Relaxed surfaces of CaLa2Te4 (I-42d)

Miller indices refer to the conventional cell with roughly a = 9.7 Å, c = 9.8 Å. A slab's termination, or an adsorbate's site, needn't be the most stable one. Unless it was free, the lattice is the bulk crystal's, which may come from another functional.

A (100) slab with H added as an adsorbate (4 Ca, 1 H, 8 La and 16 Te atoms, net moment 0.4 μB), relaxed in r2SCAN+rVV10 with the first 15 atoms held:
29
Lattice="9.5978 0 0 0 9.735 0 0 0 25.2378" pbc="T T F"
Ca 4.217 2.5 6.958
Te 1.362 3.287 7.068
Te 3.52 9.245 7.153
Te 5.412 5.299 8.039
La 2.342 6.255 7.994
Te 8.873 6.791 8.313
La 8.348 3.695 8.977
La 6.125 8.45 8.964
Te 8.89 0.507 9.643
Te 5.507 1.926 9.643
La 2.399 1.217 10.159
Te 1.726 4.36 10.661
Te 3.073 7.809 10.661
Ca 4.799 4.868 11.369
Ca 0 7.301 11.369
Te 7.867 4.232 12.022
Te 6.505 7.755 12.007
La 7.13 1.152 12.762
Te 0.737 0.535 12.868
Te 3.986 1.836 13.088
La 1.305 3.681 13.748
La 3.442 8.488 14.033
Te 4.085 5.312 14.45
Te 0.603 6.761 14.481
La 7.168 5.894 14.663
Te 6.47 8.933 15.544
Te 8.358 2.871 15.553
H 2.145 9.361 15.715
Ca 9.542 9.624 15.753

A (100) slab with H added as an adsorbate (4 Ca, 1 H, 8 La and 16 Te atoms), relaxed in r2SCAN+rVV10 with the first 15 atoms held:
29
Lattice="9.5978 0 0 0 9.735 0 0 0 25.2378" pbc="T T F"
Ca 4.217 2.5 6.958
Te 1.362 3.287 7.068
Te 3.52 9.245 7.153
Te 5.412 5.299 8.039
La 2.342 6.255 7.994
Te 8.873 6.791 8.313
La 8.348 3.695 8.977
La 6.125 8.45 8.964
Te 8.89 0.507 9.643
Te 5.507 1.926 9.643
La 2.399 1.217 10.159
Te 1.726 4.36 10.661
Te 3.073 7.809 10.661
Ca 4.799 4.868 11.369
Ca 0 7.301 11.369
Te 7.967 4.427 11.991
Te 6.489 7.841 12.064
La 7.143 1.354 12.543
H 5.478 2.84 12.614
Te 0.745 0.507 13.064
Te 3.825 1.755 13.135
La 1.232 3.739 13.753
La 3.546 8.321 13.79
Te 4.056 5.233 14.419
La 7.105 5.897 14.686
Te 0.582 6.858 14.716
Te 8.195 2.889 15.507
Ca 8.924 9.632 15.694
Te 6.077 8.76 15.766

A (100) slab with H added as an adsorbate (4 Ca, 1 H, 8 La and 16 Te atoms, net moment 1 μB), relaxed in r2SCAN+rVV10 with the first 15 atoms held:
29
Lattice="9.5978 0 0 0 9.735 0 0 0 25.2378" pbc="T T F"
Ca 4.217 2.5 6.958
Te 1.362 3.287 7.068
Te 3.52 9.245 7.153
Te 5.412 5.299 8.039
La 2.342 6.255 7.994
Te 8.873 6.791 8.313
La 8.348 3.695 8.977
La 6.125 8.45 8.964
Te 8.89 0.507 9.643
Te 5.507 1.926 9.643
La 2.399 1.217 10.159
Te 1.726 4.36 10.661
Te 3.073 7.809 10.661
Ca 4.799 4.868 11.369
Ca 0 7.301 11.369
Te 7.971 4.442 11.978
Te 6.486 7.86 12.075
La 7.081 1.36 12.525
H 5.505 2.973 12.658
Te 0.72 0.528 13.057
Te 3.869 1.727 13.131
La 1.23 3.725 13.748
La 3.525 8.317 13.803
Te 4.038 5.231 14.414
La 7.093 5.881 14.685
Te 0.567 6.855 14.713
Te 8.178 2.887 15.502
Ca 8.899 9.629 15.682
Te 6.055 8.725 15.793

A (100) slab with H added as an adsorbate (4 Ca, 1 H, 8 La and 16 Te atoms, net moment 1 μB), relaxed in r2SCAN+rVV10 with the first 15 atoms held:
29
Lattice="9.5978 0 0 0 9.735 0 0 0 25.2378" pbc="T T F"
Ca 4.217 2.5 6.958
Te 1.362 3.287 7.068
Te 3.52 9.245 7.153
Te 5.412 5.299 8.039
La 2.342 6.255 7.994
Te 8.873 6.791 8.313
La 8.348 3.695 8.977
La 6.125 8.45 8.964
Te 8.89 0.507 9.643
Te 5.507 1.926 9.643
La 2.399 1.217 10.159
Te 1.726 4.36 10.661
Te 3.073 7.809 10.661
Ca 4.799 4.868 11.369
Ca 0 7.301 11.369
Te 7.937 4.42 11.979
Te 6.488 7.88 12.187
La 7.231 1.324 12.445
Te 0.765 0.511 13.015
Te 4.103 1.8 13.115
La 1.329 3.658 13.749
La 3.452 8.416 13.748
Te 4.04 5.315 14.41
La 7.13 5.751 14.692
Te 0.565 6.823 14.695
Te 8.255 2.844 15.51
Ca 8.808 9.563 15.524
Te 5.935 8.585 16.091
H 5.549 7.661 17.461

A (100) slab with H added as an adsorbate (4 Ca, 1 H, 8 La and 16 Te atoms, net moment 1 μB), relaxed in r2SCAN+rVV10 with the first 15 atoms held:
29
Lattice="9.5978 0 0 0 9.735 0 0 0 25.2378" pbc="T T F"
Ca 4.217 2.5 6.958
Te 1.362 3.287 7.068
Te 3.52 9.245 7.153
Te 5.412 5.299 8.039
La 2.342 6.255 7.994
Te 8.873 6.791 8.313
La 8.348 3.695 8.977
La 6.125 8.45 8.964
Te 8.89 0.507 9.643
Te 5.507 1.926 9.643
La 2.399 1.217 10.159
Te 1.726 4.36 10.661
Te 3.073 7.809 10.661
Ca 4.799 4.868 11.369
Ca 0 7.301 11.369
Te 6.489 7.712 12.002
Te 7.923 4.239 12.117
La 7.129 1.106 12.474
Te 0.753 0.637 13.049
Te 4.085 1.878 13.059
La 1.41 3.782 13.784
La 3.518 8.468 13.757
Te 4.125 5.37 14.441
H 7.832 1.787 14.639
Te 0.627 6.968 14.617
La 7.187 5.981 14.716
Te 6.138 8.883 15.636
Ca 8.937 0.157 15.671
Te 8.662 3.256 16.013

A (100) slab (4 Ca, 8 La and 16 Te atoms), relaxed in r2SCAN+rVV10 with the first 15 atoms held:
28
Lattice="9.5978 0 0 0 9.735 0 0 0 25.2378" pbc="T T F"
Ca 4.217 2.5 6.958
Te 1.362 3.287 7.068
Te 3.52 9.245 7.153
Te 5.412 5.299 8.039
La 2.342 6.255 7.994
Te 8.873 6.791 8.313
La 8.348 3.695 8.977
La 6.125 8.45 8.964
Te 8.89 0.507 9.643
Te 5.507 1.926 9.643
La 2.399 1.217 10.159
Te 1.726 4.36 10.661
Te 3.073 7.809 10.661
Ca 4.799 4.868 11.369
Ca 0 7.301 11.369
Te 7.911 4.331 12.016
Te 6.501 7.798 12.033
La 7.164 1.232 12.564
Te 0.749 0.532 13.051
Te 4.069 1.854 13.065
La 1.337 3.706 13.759
La 3.546 8.435 13.752
Te 4.091 5.334 14.422
La 7.155 5.901 14.682
Te 0.62 6.867 14.664
Te 8.31 2.916 15.545
Te 6.181 8.864 15.631
Ca 9.03 9.666 15.715
